Relaxed crystal structures

Ni2Pd3Au (Amm2), relaxed in r2SCAN:
{"group": "Amm2", "cell": {"a": 3.918, "b": 3.917, "c": 10.964}, "sites": [["Au", "2a", 0, 0, 0], ["Pd", "2b", 0.5, 0, 0.5026], ["Ni", "2b", 0.5, 0, 0.1605], ["Ni", "2a", 0, 0, 0.6606], ["Pd", "2a", 0, 0, 0.3132], ["Pd", "2b", 0.5, 0, 0.813]]}
